Relaxed point defects in SmOF (R-3m)

Each is one defect in a periodic cell, named by the atoms that it adds and removes. Nearby atoms may have rearranged, and its site needn't be the most stable one. Unless it was free, the lattice is the bulk crystal's, which may come from another functional.

Nb in place of one Sm atom (F22NbO22Sm21, charge +2), loosely relaxed in r2SCAN:
66
Lattice="7.7964 -6.7519 0 -7.7964 -2.2506 6.4669 -1.9491 -7.8772 -6.4669" pbc="T T T"
F -0.032 -9.007 -5.743
Sm 3.871 -13.49 -4.769
Sm -1.947 -10.142 -4.743
Sm 1.928 -10.138 -4.661
O 3.891 -11.342 -4.053
O 1.886 -7.84 -4.059
O 2.02 -14.573 -4.038
O -0.057 -11.22 -4.016
O -1.964 -7.86 -4.044
O -5.887 -10.143 -2.386
O 2.002 -10.136 -2.368
O 5.85 -10.063 -2.41
O -0.006 -13.531 -2.346
O -1.943 -9.776 -2.235
O -3.601 -6.926 -2.212
O -0.294 -6.939 -2.231
Nb -1.949 -7.877 -2.002
Sm 5.848 -7.835 -1.816
Sm -3.97 -11.271 -1.725
Sm 0.081 -11.27 -1.723
Sm 3.958 -11.209 -1.743
Sm -5.865 -7.933 -1.738
Sm 1.982 -7.919 -1.729
Sm -0.024 -4.456 -1.745
F 2.034 -12.409 -0.8
F -1.96 -12.26 -0.795
F 1.847 -5.67 -0.796
F -5.856 -12.357 -0.703
F -7.776 -9.014 -0.685
F 3.903 -9.015 -0.716
F -1.927 -5.4 -0.656
F -0.011 -2.272 -0.699
F -4.085 -9.132 -0.641
F 0.203 -9.131 -0.635
F -1.943 -7.869 0.144
F -1.943 -14.607 0.672
F 0.02 -11.388 0.729
F 5.869 -7.872 0.702
F -5.899 -7.844 0.724
F 0.06 -4.461 0.746
F 3.831 -4.498 0.707
F -3.925 -11.338 0.786
F 2.037 -7.815 0.753
F -3.915 -4.468 0.758
Sm -7.79 -8.99 1.71
Sm 0.021 -9.005 1.738
Sm -1.948 -12.383 1.771
Sm -3.93 -9.019 1.755
Sm 3.908 -8.989 1.788
Sm -5.837 -5.639 1.792
Sm -1.949 -5.594 1.762
Sm 1.94 -5.62 1.81
O -1.945 -10.071 2.284
O 1.931 -10.12 2.338
O -3.855 -6.787 2.314
O -0.042 -6.764 2.312
O -7.802 -6.839 2.435
O -1.883 -3.349 2.424
O -3.906 -9.016 4.11
O -0.004 -8.983 4.112
O -5.848 -5.623 4.092
O -1.98 -5.625 4.115
Sm -3.915 -6.763 4.669
Sm -0.029 -6.738 4.663
Sm -5.871 -3.378 4.671
F -1.975 -7.859 5.79

Nb in place of one Sm atom (F22NbO22Sm21, atomic moments summing to 1.8 μB), loosely relaxed in r2SCAN:
66
Lattice="7.7964 -6.7519 0 -7.7964 -2.2506 6.4669 -1.9491 -7.8772 -6.4669" pbc="T T T"
F -0.006 -9.007 -5.76
Sm 3.908 -13.512 -4.685
Sm -1.952 -10.111 -4.686
Sm 1.946 -10.127 -4.685
O 3.895 -11.277 -4.093
O -0.018 -11.24 -4.086
O -1.954 -7.872 -4.101
O 1.935 -7.866 -4.099
O 0.003 -13.498 -2.353
O -5.858 -10.13 -2.366
O 1.961 -10.135 -2.363
O 5.844 -10.12 -2.368
O -1.946 -9.995 -2.33
O -3.79 -6.816 -2.324
O -0.111 -6.824 -2.329
Nb -1.954 -7.875 -1.866
Sm 3.923 -11.273 -1.764
Sm -3.898 -11.227 -1.772
Sm 0 -11.222 -1.764
Sm -5.825 -7.887 -1.762
Sm 1.929 -7.891 -1.77
Sm 5.838 -7.867 -1.781
Sm -0.024 -4.521 -1.762
F -5.842 -12.366 -0.711
F 1.973 -12.383 -0.731
F -1.956 -12.339 -0.734
F -7.791 -9.006 -0.704
F -3.92 -9.019 -0.711
F 0.038 -9.025 -0.697
F 3.891 -9.012 -0.712
F -1.947 -5.602 -0.713
F 1.918 -5.642 -0.736
F -0.01 -2.259 -0.707
F -1.951 -7.874 0.628
F -1.947 -14.615 0.699
F -3.906 -11.27 0.728
F 0.002 -11.29 0.714
F -5.857 -7.869 0.712
F 1.973 -7.858 0.719
F 5.843 -7.877 0.707
F -3.898 -4.495 0.721
F 0.01 -4.496 0.717
F 3.874 -4.498 0.709
Sm -0.014 -8.993 1.745
Sm -1.951 -12.381 1.777
Sm -7.809 -9.013 1.78
Sm -3.89 -8.993 1.751
Sm 3.896 -9.001 1.776
Sm -5.851 -5.631 1.784
Sm -1.947 -5.637 1.756
Sm 1.95 -5.622 1.789
O -1.949 -10.122 2.347
O 1.939 -10.125 2.348
O -7.801 -6.777 2.383
O -3.894 -6.754 2.355
O -0.002 -6.753 2.353
O 3.917 -6.736 2.38
O -1.932 -3.368 2.372
O -3.903 -9.002 4.104
O -0.009 -8.997 4.105
O -5.854 -5.631 4.108
O -1.95 -5.623 4.105
Sm -3.899 -6.749 4.689
Sm -0.001 -6.746 4.687
Sm -5.861 -3.378 4.683
F -1.954 -7.872 5.773

Nb in place of one Sm atom (F22NbO22Sm21, charge -2, atomic moments summing to 1.8 μB), loosely relaxed in r2SCAN:
66
Lattice="7.7964 -6.7519 0 -7.7964 -2.2506 6.4669 -1.9491 -7.8772 -6.4669" pbc="T T T"
F 0.025 -9.026 -5.827
Sm 3.834 -13.465 -4.674
Sm -1.877 -10.131 -4.685
Sm 1.912 -10.09 -4.64
O -2.052 -7.811 -4.237
O 0.043 -11.352 -4.131
O 3.909 -11.22 -4.13
O 5.864 -10.103 -2.379
O -4.062 -6.676 -2.421
O 0.017 -13.521 -2.349
O -1.995 -10.206 -2.302
O 2.046 -10.174 -2.318
Nb -1.322 -8.24 -2.348
O 0.043 -6.674 -2.295
Sm -3.925 -11.252 -1.758
Sm 3.952 -11.318 -1.771
Sm 0.049 -11.228 -1.806
Sm -5.804 -7.882 -1.774
Sm 1.949 -7.925 -1.82
Sm 5.836 -7.872 -1.77
Sm -0.017 -4.483 -1.749
F -5.845 -12.377 -0.703
F -1.929 -12.389 -0.718
F 1.921 -12.369 -0.659
F -7.794 -9.024 -0.69
F 3.913 -8.992 -0.708
F 1.974 -5.637 -0.706
F 0 -2.244 -0.694
F -4.072 -9.103 -0.64
F -0.024 -9.007 -0.621
F -1.926 -5.421 -0.608
F -1.942 -14.609 0.689
F -3.865 -11.293 0.706
F -0.012 -11.256 0.714
F 1.938 -7.908 0.678
F 5.838 -7.894 0.69
F -5.869 -7.843 0.723
F -3.938 -4.498 0.73
F 0.062 -4.492 0.734
F 3.895 -4.492 0.689
F -1.933 -7.845 0.849
Sm -3.84 -8.969 1.722
Sm -1.948 -12.385 1.768
Sm -7.759 -9.059 1.775
Sm -0.027 -8.987 1.776
Sm 3.906 -9.025 1.757
Sm 1.957 -5.669 1.771
Sm -5.872 -5.631 1.781
Sm -1.944 -5.636 1.759
O -5.741 -10.093 2.308
O 3.875 -6.801 2.325
O -1.94 -10.137 2.364
O 1.926 -10.129 2.352
O -7.802 -6.767 2.375
O -3.918 -6.723 2.368
O 0.016 -6.743 2.38
O -1.938 -3.374 2.355
O -3.883 -8.995 4.101
O -0.006 -8.995 4.123
O -5.851 -5.616 4.125
O -1.948 -5.638 4.12
O -3.921 -2.277 4.074
Sm -3.902 -6.755 4.69
Sm 0.012 -6.736 4.709
Sm -5.85 -3.371 4.672
F -1.956 -7.873 5.753

Nb in place of one Sm atom (F22NbO22Sm21, charge -4, atomic moments summing to 1.8 μB), loosely relaxed in r2SCAN:
66
Lattice="7.7964 -6.7519 0 -7.7964 -2.2506 6.4669 -1.9491 -7.8772 -6.4669" pbc="T T T"
F 0.126 -9.091 -5.823
Sm -1.992 -10.126 -4.658
Sm 1.958 -10.117 -4.687
O -1.869 -7.925 -4.73
Sm 3.957 -13.551 -4.617
O 0.024 -11.254 -4.082
O 3.843 -11.228 -4.127
O 1.985 -7.872 -4.094
Nb -2.186 -7.757 -2.512
O 1.982 -10.138 -2.381
O -0.009 -13.501 -2.327
O -1.809 -10.053 -2.31
O 5.856 -10.034 -2.335
O 0.019 -6.902 -2.297
O -3.966 -6.727 -2.104
Sm 3.973 -11.29 -1.795
Sm 0.034 -11.221 -1.757
Sm -3.829 -11.081 -1.813
Sm -5.792 -7.94 -1.782
Sm 1.939 -7.923 -1.751
Sm -0.121 -4.651 -1.793
Sm 5.845 -7.855 -1.741
F -5.769 -12.381 -0.725
F -1.951 -12.301 -0.745
F 1.927 -12.332 -0.651
F -7.796 -9.017 -0.68
F 3.866 -9.041 -0.686
F 1.919 -5.648 -0.71
F -0.025 -2.27 -0.686
F 0.247 -9.149 -0.557
F -4.114 -9.128 -0.52
F -1.961 -5.387 -0.517
F -1.911 -14.488 0.623
F 5.734 -7.939 0.639
F 0.05 -4.51 0.74
F 3.847 -4.493 0.695
F -3.852 -11.291 0.753
F -0.047 -11.312 0.776
F -1.959 -7.882 0.78
F -5.874 -7.817 0.752
F 1.988 -7.839 0.754
F -3.947 -4.485 0.79
Sm -1.962 -12.449 1.837
Sm -7.825 -8.962 1.822
Sm -3.882 -8.996 1.798
Sm -0.027 -9 1.766
Sm 3.941 -8.971 1.835
Sm -1.951 -5.67 1.8
Sm -5.848 -5.605 1.81
Sm 1.948 -5.604 1.807
O -1.956 -10.117 2.384
O 1.903 -10.116 2.377
O -3.909 -6.751 2.405
O 0.012 -6.761 2.376
O -7.74 -6.715 2.389
O 3.821 -6.723 2.362
O -1.954 -3.46 2.353
O -0.015 -8.986 4.141
O -1.931 -5.634 4.138
O -3.984 -2.32 4.13
O -3.89 -8.986 4.163
O -5.849 -5.639 4.154
Sm -3.897 -6.723 4.734
Sm 0.009 -6.725 4.718
Sm -5.887 -3.403 4.727
F -1.939 -7.855 5.813

Nb in place of one Sm atom (F22NbO22Sm21, charge -3, atomic moments summing to 2.6 μB), loosely relaxed in r2SCAN:
66
Lattice="7.7964 -6.7519 0 -7.7964 -2.2506 6.4669 -1.9491 -7.8772 -6.4669" pbc="T T T"
F 0.068 -9.052 -5.848
Sm 3.874 -13.487 -4.651
Sm -1.872 -10.127 -4.665
Sm 1.904 -10.087 -4.629
O -2.016 -7.865 -4.442
O 0.057 -11.373 -4.144
O 3.918 -11.228 -4.115
O 5.852 -10.086 -2.373
Nb -1.323 -8.21 -2.383
O -4.06 -6.693 -2.399
O 0.013 -13.524 -2.344
O -2.013 -10.282 -2.319
O 2.051 -10.188 -2.314
O 0.151 -6.602 -2.291
Sm 3.951 -11.322 -1.769
Sm -3.925 -11.248 -1.763
Sm 0.022 -11.192 -1.82
Sm -5.814 -7.884 -1.762
Sm 1.916 -7.928 -1.83
Sm 5.829 -7.867 -1.761
Sm -0.023 -4.477 -1.753
F -5.841 -12.398 -0.707
F -1.929 -12.399 -0.704
F 1.915 -12.372 -0.655
F -7.805 -9.025 -0.685
F 3.9 -9.007 -0.706
F 2.012 -5.613 -0.671
F -0.006 -2.228 -0.689
F -4.082 -9.111 -0.628
F -0.035 -8.989 -0.624
F -1.931 -5.4 -0.588
F -1.947 -14.576 0.689
F -3.863 -11.301 0.703
F -0.014 -11.235 0.706
F 1.933 -7.909 0.683
F 5.782 -7.916 0.676
F -5.868 -7.834 0.731
F -3.955 -4.504 0.733
F 0.06 -4.505 0.735
F 3.935 -4.503 0.703
F -1.939 -7.838 0.841
Sm -3.847 -8.965 1.731
Sm -1.954 -12.38 1.767
Sm -7.774 -9.072 1.814
Sm -0.032 -8.984 1.771
Sm 3.895 -9.027 1.757
Sm 1.968 -5.67 1.775
Sm -5.88 -5.629 1.781
Sm -1.943 -5.633 1.766
O -5.714 -10.095 2.298
O 3.881 -6.806 2.341
O -1.973 -3.386 2.347
O -1.943 -10.127 2.363
O 1.912 -10.129 2.353
O -7.81 -6.726 2.367
O -3.918 -6.718 2.376
O 0.016 -6.744 2.382
O -3.878 -8.988 4.107
O -0.009 -8.994 4.119
O -5.847 -5.613 4.128
O -1.94 -5.643 4.123
O -3.937 -2.278 4.081
Sm -3.901 -6.755 4.704
Sm 0.018 -6.733 4.718
Sm -5.859 -3.372 4.683
F -1.944 -7.875 5.758

Nb in place of one Sm atom (F22NbO22Sm21, charge -1, atomic moments summing to 1.1 μB), loosely relaxed in r2SCAN:
66
Lattice="7.7964 -6.7519 0 -7.7964 -2.2506 6.4669 -1.9491 -7.8772 -6.4669" pbc="T T T"
F 0.032 -9.041 -5.792
Sm 3.942 -13.49 -4.654
Sm -1.957 -10.154 -4.717
Sm 1.94 -10.116 -4.691
O -1.95 -7.96 -4.304
O -0.032 -11.253 -4.087
O 3.854 -11.255 -4.107
O 1.949 -7.869 -4.106
O -5.877 -10.142 -2.386
O 1.962 -10.15 -2.387
O -1.953 -9.869 -2.361
O -0.013 -13.489 -2.342
O 5.843 -10.098 -2.33
O -3.923 -6.862 -2.279
O 0.018 -6.868 -2.298
Nb -1.953 -7.655 -2.098
Sm 3.934 -11.307 -1.799
Sm -3.885 -11.192 -1.779
Sm -0.015 -11.186 -1.771
Sm 1.974 -7.916 -1.765
Sm 5.845 -7.867 -1.766
Sm -0.043 -4.56 -1.795
Sm -5.876 -7.901 -1.749
F -1.963 -12.296 -0.768
F -5.81 -12.361 -0.731
F 1.944 -12.349 -0.718
F 3.881 -9.051 -0.712
F -7.813 -9.02 -0.685
F -1.952 -5.718 -0.726
F 1.935 -5.631 -0.718
F -0.006 -2.274 -0.711
F -4.075 -9.105 -0.627
F 0.172 -9.092 -0.625
F -1.938 -14.562 0.663
F -3.88 -11.304 0.739
F -0.033 -11.313 0.725
F -1.954 -7.895 0.734
F 5.797 -7.907 0.689
F -5.89 -7.843 0.726
F 1.996 -7.842 0.731
F -3.859 -4.515 0.707
F -0.023 -4.536 0.69
F 3.876 -4.492 0.708
Sm -0.026 -9.003 1.75
Sm -1.954 -12.417 1.82
Sm -7.837 -8.988 1.81
Sm -3.89 -9.006 1.758
Sm 3.895 -8.997 1.777
Sm -1.95 -5.662 1.776
Sm -5.848 -5.628 1.777
Sm 1.962 -5.629 1.793
O 1.936 -10.131 2.337
O -1.951 -10.14 2.369
O -3.904 -6.757 2.368
O 0.011 -6.759 2.359
O -7.757 -6.742 2.379
O 3.907 -6.742 2.378
O -1.935 -3.381 2.383
O -3.884 -8.997 4.126
O -0.006 -9 4.116
O -5.854 -5.632 4.118
O -1.947 -5.632 4.101
Sm -3.903 -6.745 4.696
Sm -0.003 -6.74 4.683
Sm -5.861 -3.39 4.682
F -1.943 -7.862 5.795

Nb in place of one Sm atom (F50NbO50Sm49, charge +1, atomic moments summing to 0.9 μB), relaxed in r2SCAN:
150
Lattice="-9.7455 -5.6266 6.4669 0 11.2532 6.4669 -9.7455 5.6266 -6.4669" pbc="T T T"
O -9.744 5.626 -4.078
O -13.658 3.364 -2.386
O -5.826 3.369 -2.379
O -9.738 10.151 -2.387
O -9.708 3.626 -2.294
O -7.999 6.609 -2.312
O -11.444 6.622 -2.225
Nb -9.772 5.629 -1.962
Sm -15.595 2.242 -1.788
Sm -3.886 2.248 -1.789
Sm -11.71 2.264 -1.751
Sm -5.853 5.598 -1.754
Sm -7.816 9.006 -1.754
Sm -9.735 12.389 -1.789
Sm -7.762 2.27 -1.75
Sm -13.652 5.584 -1.74
Sm -11.658 9.038 -1.74
F -9.738 1.201 -0.768
F -13.566 7.836 -0.779
F -5.906 7.838 -0.767
F -17.544 1.119 -0.703
F -13.626 1.144 -0.72
F -5.843 1.142 -0.715
F -1.933 1.119 -0.688
F -11.808 4.423 -0.695
F -15.568 4.497 -0.717
F -7.7 4.451 -0.684
F -3.909 4.497 -0.716
F -9.732 8.026 -0.684
F -11.675 11.24 -0.715
F -7.802 11.234 -0.719
F -9.738 14.639 -0.7
F -9.773 5.637 0.39
F -15.598 2.243 0.702
F -11.685 2.213 0.723
F -7.783 2.216 0.721
F -3.875 2.241 0.704
F -13.666 5.645 0.72
F -5.809 5.639 0.72
F -11.721 9.021 0.722
F -7.754 9.018 0.724
F -9.739 12.393 0.703
Sm -17.532 1.124 1.745
Sm -1.939 1.123 1.727
Sm -11.689 4.499 1.734
Sm -7.787 4.5 1.734
Sm -9.738 7.878 1.734
Sm -9.735 14.625 1.742
Sm -13.642 1.124 1.784
Sm -9.736 1.127 1.769
Sm -5.833 1.124 1.785
Sm -15.591 4.496 1.786
Sm -3.887 4.496 1.784
Sm -13.635 7.876 1.772
Sm -5.842 7.873 1.769
Sm -11.686 11.259 1.786
Sm -7.791 11.256 1.783
O -13.637 3.376 2.344
O -9.736 3.408 2.321
O -5.839 3.375 2.345
O -11.661 6.736 2.327
O -7.818 6.732 2.322
O -9.739 10.126 2.344
O -15.626 0.021 2.391
O -11.692 -0.006 2.361
O -7.781 -0.004 2.359
O -3.829 0.034 2.411
O -17.537 3.325 2.395
O -1.942 3.305 2.41
O -15.593 6.748 2.36
O -3.883 6.747 2.359
O -13.637 10.136 2.36
O -5.837 10.134 2.361
O -11.641 13.532 2.4
O -7.829 13.527 2.394
O -11.689 -2.259 4.102
O -7.788 -2.256 4.1
O -13.646 1.118 4.108
O -9.74 1.134 4.088
O -5.835 1.115 4.11
O -15.595 4.496 4.11
O -11.694 4.494 4.095
O -7.78 4.495 4.096
O -3.881 4.502 4.109
O -17.54 7.879 4.101
O -13.629 7.871 4.089
O -9.736 7.885 4.097
O -5.85 7.872 4.088
O -1.937 7.878 4.1
O -15.589 11.255 4.101
O -11.689 11.26 4.109
O -7.786 11.263 4.109
O -3.885 11.258 4.102
Sm -9.737 -3.373 4.668
Sm -11.692 -0.002 4.684
Sm -7.794 -0.002 4.684
Sm -13.638 3.374 4.682
Sm -9.738 3.385 4.674
Sm -5.841 3.376 4.684
Sm -11.679 6.745 4.675
Sm -7.799 6.745 4.675
Sm -15.587 6.751 4.686
Sm -3.893 6.755 4.683
Sm -17.533 10.127 4.671
Sm -13.638 10.126 4.686
Sm -9.737 10.127 4.683
Sm -5.84 10.13 4.683
Sm -1.945 10.124 4.667
F -9.74 -1.129 5.749
F -9.738 5.625 5.74
F -3.89 9.004 5.749
F -11.69 2.235 5.757
F -7.786 2.238 5.756
F -13.645 5.628 5.755
F -5.828 5.629 5.757
F -15.589 9.004 5.755
F -11.694 9.007 5.756
F -7.776 9.011 5.758
F -9.738 -3.388 7.171
F -11.688 -0.047 7.189
F -7.792 -0.04 7.183
F -13.668 3.357 7.152
F -9.738 3.377 7.156
F -5.805 3.355 7.15
F -11.685 6.75 7.16
F -15.617 6.766 7.182
F -7.791 6.75 7.158
F -3.856 6.774 7.185
F -17.55 10.136 7.176
F -13.665 10.146 7.182
F -1.933 10.13 7.17
F -9.737 10.164 7.152
F -5.799 10.151 7.189
Sm -9.739 -1.136 8.237
Sm -11.687 2.245 8.227
Sm -7.789 2.247 8.227
Sm -13.639 5.627 8.228
Sm -9.738 5.625 8.22
Sm -5.837 5.628 8.228
Sm -15.591 9.005 8.238
Sm -11.689 9.004 8.228
Sm -7.785 9.004 8.227
Sm -3.883 9.007 8.239
O -9.737 1.12 8.805
O -11.694 4.494 8.806
O -7.781 4.496 8.807
O -13.64 7.879 8.808
O -9.736 7.885 8.806
O -5.836 7.878 8.806
O -9.74 5.626 10.556

Nb in place of one Sm atom (F22NbO22Sm21, charge +2), relaxed in HSE06:
66
Lattice="7.7964 -6.7519 0 -7.7964 -2.2506 6.4669 -1.9491 -7.8772 -6.4669" pbc="T T T"
F -0.035 -9.006 -5.726
Sm 3.865 -13.489 -4.763
Sm -1.946 -10.149 -4.731
Sm 1.929 -10.138 -4.644
O 2.026 -14.572 -4.026
O 3.894 -11.352 -4.041
O -0.059 -11.219 -4.003
O -1.964 -7.858 -4.045
O 1.881 -7.836 -4.048
O -0.01 -13.536 -2.355
O 2.007 -10.138 -2.38
O 5.852 -10.052 -2.419
O -1.943 -9.763 -2.25
O -3.591 -6.932 -2.23
O -0.306 -6.944 -2.249
Nb -1.95 -7.877 -2.024
Sm 3.966 -11.201 -1.754
Sm 5.851 -7.827 -1.836
Sm -0.027 -4.446 -1.752
Sm -3.983 -11.273 -1.731
Sm 0.091 -11.271 -1.73
Sm -5.871 -7.944 -1.747
Sm 1.987 -7.926 -1.74
F 2.041 -12.414 -0.827
F -1.963 -12.251 -0.811
F 1.842 -5.675 -0.816
F -5.861 -12.362 -0.716
F -7.775 -9.016 -0.688
F 3.903 -9.016 -0.731
F -1.927 -5.385 -0.665
F -0.007 -2.269 -0.706
F -4.098 -9.14 -0.646
F 0.217 -9.135 -0.643
F -1.944 -7.868 0.137
F -1.946 -14.607 0.682
F 0.024 -11.395 0.742
F 5.869 -7.874 0.715
F -5.901 -7.838 0.74
F 3.828 -4.497 0.721
F -3.929 -11.344 0.81
F 2.045 -7.812 0.77
F -3.916 -4.463 0.777
F 0.063 -4.459 0.766
Sm -7.784 -8.985 1.719
Sm 0.025 -9.005 1.746
Sm -1.948 -12.379 1.785
Sm -3.932 -9.018 1.767
Sm 3.905 -8.991 1.804
Sm -5.836 -5.638 1.808
Sm -1.95 -5.59 1.775
Sm 1.939 -5.624 1.828
O -1.943 -10.063 2.29
O 1.928 -10.12 2.35
O -3.851 -6.787 2.323
O -0.049 -6.766 2.322
O -7.805 -6.844 2.448
O -1.879 -3.346 2.439
O -3.904 -9.019 4.097
O -0.002 -8.982 4.098
O -5.846 -5.624 4.081
O -1.98 -5.625 4.104
O -3.946 -2.271 4.071
Sm -3.912 -6.766 4.649
Sm -0.032 -6.741 4.647
Sm -5.873 -3.38 4.654
F -1.975 -7.861 5.783

Nb in place of one Sm atom (F22NbO22Sm21, charge +1, atomic moments summing to 0.9 μB), loosely relaxed in HSE06:
66
Lattice="7.7964 -6.7519 0 -7.7964 -2.2506 6.4669 -1.9491 -7.8772 -6.4669" pbc="T T T"
F -0.021 -9.009 -5.735
Sm 3.891 -13.503 -4.736
Sm -1.942 -10.134 -4.701
Sm 1.941 -10.135 -4.661
O -1.969 -7.869 -4.084
O 1.918 -7.849 -4.076
O 2.019 -14.579 -4.031
O 3.893 -11.337 -4.044
O -0.032 -11.233 -4.038
O -0.009 -13.52 -2.363
O 1.983 -10.127 -2.382
O 5.846 -10.077 -2.409
O -1.909 -9.868 -2.302
O -0.213 -6.91 -2.322
O -3.642 -6.888 -2.218
Nb -1.986 -7.875 -1.98
Sm -3.941 -11.255 -1.757
Sm 0.042 -11.235 -1.752
Sm 3.945 -11.213 -1.752
Sm 1.945 -7.901 -1.768
Sm 5.846 -7.847 -1.819
Sm -0.029 -4.493 -1.762
Sm -5.867 -7.924 -1.744
F 2.016 -12.397 -0.803
F -1.963 -12.295 -0.788
F 1.876 -5.657 -0.79
F -5.847 -12.36 -0.723
F -4.058 -9.121 -0.679
F -7.778 -9.01 -0.707
F 3.893 -9.019 -0.733
F -1.93 -5.423 -0.671
F -0.008 -2.272 -0.717
F 0.161 -9.09 -0.644
F -1.987 -7.863 0.374
F -1.944 -14.606 0.693
F 0.009 -11.36 0.732
F 5.847 -7.883 0.711
F -5.882 -7.84 0.732
F 3.848 -4.496 0.714
F -3.91 -11.33 0.787
F 2.031 -7.819 0.762
F -3.917 -4.47 0.765
F 0.053 -4.479 0.759
Sm 0.006 -8.996 1.747
Sm -1.947 -12.381 1.787
Sm -7.796 -9.003 1.766
Sm -3.905 -8.999 1.753
Sm 3.899 -8.995 1.797
Sm -5.847 -5.636 1.801
Sm -1.947 -5.618 1.761
Sm 1.947 -5.619 1.814
O -1.943 -10.085 2.318
O -3.87 -6.769 2.344
O -0.03 -6.764 2.34
O 1.923 -10.12 2.353
O -7.803 -6.813 2.426
O -1.901 -3.357 2.418
O -3.901 -9.008 4.093
O -0.009 -8.987 4.101
O -5.85 -5.627 4.084
O -1.966 -5.628 4.098
O -3.936 -2.266 4.071
Sm -3.909 -6.758 4.66
Sm -0.02 -6.743 4.66
Sm -5.873 -3.38 4.662
F -1.964 -7.867 5.788

Nb in place of one Sm atom (F22NbO22Sm21, atomic moments summing to 1.8 μB), loosely relaxed in HSE06:
66
Lattice="7.7964 -6.7519 0 -7.7964 -2.2506 6.4669 -1.9491 -7.8772 -6.4669" pbc="T T T"
F -0.007 -9.004 -5.746
Sm 3.913 -13.515 -4.669
Sm -1.952 -10.106 -4.67
Sm 1.946 -10.129 -4.669
O 3.895 -11.278 -4.081
O -0.021 -11.239 -4.078
O -1.956 -7.873 -4.093
O 1.931 -7.866 -4.088
O -0.001 -13.5 -2.367
O -5.859 -10.13 -2.376
O 1.956 -10.134 -2.374
O 5.846 -10.118 -2.375
O -1.949 -10.004 -2.342
O -3.799 -6.812 -2.338
O -0.107 -6.822 -2.342
Nb -1.956 -7.876 -1.879
Sm 3.923 -11.269 -1.78
Sm -3.903 -11.23 -1.784
Sm 0 -11.223 -1.782
Sm -5.828 -7.886 -1.777
Sm 1.931 -7.891 -1.786
Sm 5.841 -7.868 -1.798
Sm -0.025 -4.521 -1.778
F -5.846 -12.371 -0.722
F 1.973 -12.383 -0.745
F -1.954 -12.337 -0.744
F -7.79 -9.003 -0.712
F -3.922 -9.019 -0.721
F 0.036 -9.02 -0.707
F 3.89 -9.013 -0.723
F -1.948 -5.604 -0.725
F 1.918 -5.643 -0.75
F -0.004 -2.255 -0.718
F -1.953 -7.876 0.636
F -1.95 -14.617 0.708
F -3.906 -11.27 0.742
F 0.002 -11.289 0.725
F -5.853 -7.868 0.725
F 1.974 -7.859 0.733
F 5.842 -7.878 0.715
F -3.893 -4.493 0.734
F 0.007 -4.498 0.727
F 3.876 -4.496 0.719
Sm -1.951 -12.383 1.796
Sm -7.815 -9.013 1.798
Sm -3.897 -8.997 1.772
Sm -0.007 -8.997 1.766
Sm 3.898 -8.999 1.793
Sm -5.85 -5.633 1.795
Sm -1.945 -5.628 1.776
Sm 1.95 -5.618 1.803
O -1.948 -10.119 2.354
O 1.943 -10.128 2.362
O -7.799 -6.777 2.39
O -3.887 -6.754 2.363
O -0.005 -6.757 2.359
O 3.917 -6.733 2.39
O -1.93 -3.364 2.386
O -3.901 -9.003 4.094
O -0.006 -8.996 4.094
O -5.852 -5.631 4.093
O -1.947 -5.625 4.096
Sm -3.895 -6.751 4.673
Sm -0.001 -6.747 4.671
Sm -5.859 -3.376 4.671
F -1.951 -7.875 5.76

Nb in place of one Sm atom (F22NbO22Sm21, charge -1, atomic moments summing to 1.1 μB), relaxed in HSE06:
66
Lattice="7.7964 -6.7519 0 -7.7964 -2.2506 6.4669 -1.9491 -7.8772 -6.4669" pbc="T T T"
F 0.032 -9.041 -5.779
Sm -1.955 -10.146 -4.697
Sm 1.94 -10.12 -4.68
Sm 3.95 -13.491 -4.643
O -1.951 -7.953 -4.294
O -0.031 -11.251 -4.08
O 3.86 -11.259 -4.097
O 1.946 -7.874 -4.1
O -0.011 -13.491 -2.354
O 1.963 -10.15 -2.397
O -5.878 -10.139 -2.39
O -1.951 -9.887 -2.376
O 5.845 -10.098 -2.344
O -3.917 -6.859 -2.303
O 0.015 -6.864 -2.317
Nb -1.952 -7.651 -2.11
Sm 3.943 -11.31 -1.812
Sm -3.887 -11.185 -1.783
Sm -0.01 -11.183 -1.782
Sm -5.868 -7.901 -1.764
Sm 1.966 -7.92 -1.782
Sm 5.844 -7.867 -1.785
Sm -0.047 -4.56 -1.803
F -1.962 -12.288 -0.788
F -5.817 -12.368 -0.747
F 1.952 -12.353 -0.729
F -7.809 -9.017 -0.702
F 3.877 -9.05 -0.729
F -1.949 -5.706 -0.737
F 1.932 -5.636 -0.732
F -0.004 -2.268 -0.719
F -4.068 -9.1 -0.631
F 0.166 -9.091 -0.63
F -1.941 -14.558 0.665
F -0.029 -11.315 0.742
F 5.794 -7.912 0.692
F -5.888 -7.84 0.74
F 1.998 -7.845 0.748
F -3.856 -4.514 0.727
F -0.025 -4.534 0.707
F 3.875 -4.49 0.717
F -3.883 -11.306 0.76
F -1.957 -7.891 0.752
Sm -1.953 -12.419 1.83
Sm -7.848 -8.986 1.821
Sm -3.894 -9.008 1.772
Sm -0.028 -9.007 1.762
Sm 3.894 -8.997 1.789
Sm -1.948 -5.655 1.799
Sm -5.849 -5.632 1.796
Sm 1.964 -5.629 1.809
O -1.953 -10.141 2.375
O 1.935 -10.134 2.351
O -3.901 -6.758 2.378
O 0.009 -6.761 2.367
O -7.765 -6.745 2.389
O 3.909 -6.742 2.387
O -1.934 -3.372 2.397
O -3.889 -9.003 4.112
O -0.005 -9 4.102
O -5.854 -5.633 4.107
O -1.945 -5.631 4.099
Sm -3.903 -6.752 4.681
Sm -0.003 -6.74 4.67
Sm -5.863 -3.389 4.67
F -1.943 -7.868 5.775
